Relaxed point defects in TiTa3C4 (Pm-3m)

Each is one defect in a periodic cell, named by the atoms that it adds and removes. Nearby atoms may have rearranged, and its site needn't be the most stable one. Unless it was free, the lattice is the bulk crystal's, which may come from another functional.

Pt in place of one C atom (C35PtTa27Ti9), relaxed in r2SCAN:
72
Lattice="0 -4.4331 -8.8663 -8.8663 0 4.4331 -4.4331 8.8663 0" pbc="T T T"
C -6.649 2.222 -6.652
Ta -4.399 2.243 -6.669
Ta -4.467 -2.243 -6.631
C -2.217 -2.222 -6.647
C -4.433 0 -6.65
Ta -2.206 -0.023 -6.616
Ta -6.65 4.433 -6.65
C -4.44 4.431 -6.63
C -8.876 -2.205 -4.433
C -4.421 -2.192 -4.433
Ta -2.205 -2.192 -4.437
Ta -6.642 -1.962 -4.443
Ti -8.866 0 -4.433
Ti -4.397 0.014 -4.438
C -2.214 0 -4.432
C -6.645 0.072 -4.446
Ta -11.09 1.962 -4.423
C -8.857 2.205 -4.433
Ta -6.63 2.203 -4.443
C -4.43 2.216 -4.428
Ta -2.217 2.181 -4.416
Pt -11.083 4.433 -4.433
Ti -8.639 4.445 -4.428
C -6.605 4.444 -4.428
Ti -4.468 4.444 -4.409
C -4.436 6.647 -4.432
Ta -8.826 -2.249 -2.248
C -6.65 -2.206 -2.214
Ta -4.471 -2.234 -2.246
C -8.867 0.001 -2.217
Ta -6.656 0.024 -2.197
C -4.43 0.005 -2.22
Ta -2.226 -0.011 -2.235
C -11.081 2.201 -2.197
Ta -8.887 2.246 -2.247
C -6.65 2.227 -2.218
Ta -4.433 2.217 -2.217
C -2.217 2.206 -2.215
C -8.853 4.435 -2.199
Ta -6.64 4.444 -2.198
C -4.437 4.428 -2.213
C -6.65 6.65 -2.217
Ta -4.395 6.667 -2.187
Ta -11.076 4.428 -1.964
C -6.657 0.008 -0.07
Ti -8.903 -0.012 -0.02
Ti -4.399 -0.011 -0.024
C -2.262 -0.011 -0.005
Ti -0.228 -0.012 -0.005
C -8.866 2.217 0
C -4.436 2.217 -0.005
Ta -2.236 2.23 0.01
Ta -6.649 2.253 -0.017
Ti -8.83 4.445 0.02
C -6.653 4.433 -0.001
Ti -4.469 4.419 0.005
C -2.221 4.361 0.013
Ta -11.083 6.65 0
Ta -6.662 6.625 0.004
C -4.445 6.625 0
C -8.864 6.652 -0.001
C -11.076 4.425 0.07
Ta -6.657 0.005 1.964
C -8.88 -0.001 2.199
C -4.426 0.002 2.197
Ta -8.845 2.187 2.247
C -6.652 2.232 2.197
Ta -11.077 4.409 2.197
C -8.865 4.433 2.217
Ta -6.66 4.456 2.183
C -11.083 6.639 2.214
Ta -8.906 6.682 2.248
